Relaxed crystal structures

Pd2AuHg (I4/mmm), relaxed in r2SCAN:
{"group": "I4/mmm", "cell": {"a": 4.337, "c": 7.157}, "sites": [["Au", "2a", 0, 0, 0], ["Pd", "4d", 0, 0.5, 0.25], ["Hg", "2b", 0, 0, 0.5]]}

Pd2AgAu (I4/mmm), relaxed in r2SCAN:
{"group": "I4/mmm", "cell": {"a": 4.018, "c": 7.965}, "sites": [["Ag", "2a", 0, 0, 0], ["Pd", "4d", 0, 0.5, 0.25], ["Au", "2b", 0, 0, 0.5]]}

Pd2PtTl (I4/mmm), relaxed in r2SCAN:
{"group": "I4/mmm", "cell": {"a": 4.191, "c": 7.573}, "sites": [["Pt", "2a", 0, 0, 0], ["Pd", "4d", 0, 0.5, 0.25], ["Tl", "2b", 0, 0, 0.5]]}

Pd2AuTl (I4/mmm), relaxed in r2SCAN:
{"group": "I4/mmm", "cell": {"a": 4.251, "c": 7.648}, "sites": [["Au", "2a", 0, 0, 0], ["Pd", "4d", 0, 0.5, 0.25], ["Tl", "2b", 0, 0, 0.5]]}

Pd2HgCd (I4/mmm), relaxed in r2SCAN:
{"group": "I4/mmm", "cell": {"a": 4.278, "c": 7.509}, "sites": [["Hg", "2a", 0, 0, 0], ["Pd", "4d", 0, 0.5, 0.25], ["Cd", "2b", 0, 0, 0.5]]}

Pd2HgTl (Fm-3m), relaxed in r2SCAN:
{"group": "Fm-3m", "cell": {"a": 6.631}, "sites": [["Pd", "8c", 0.25, 0.25, 0.25], ["Hg", "4a", 0, 0, 0], ["Tl", "4b", 0.5, 0.5, 0.5]]}

Pd2CuHg (I4/mmm), relaxed in r2SCAN:
{"group": "I4/mmm", "cell": {"a": 4.147, "c": 7.169}, "sites": [["Cu", "2a", 0, 0, 0], ["Pd", "4d", 0, 0.5, 0.25], ["Hg", "2b", 0, 0, 0.5]]}

Pd3Pb (I4/mmm), relaxed in r2SCAN:
{"group": "I4/mmm", "cell": {"a": 4.148, "c": 7.818}, "sites": [["Pd", "2a", 0, 0, 0], ["Pd", "4d", 0, 0.5, 0.25], ["Pb", "2b", 0, 0, 0.5]]}
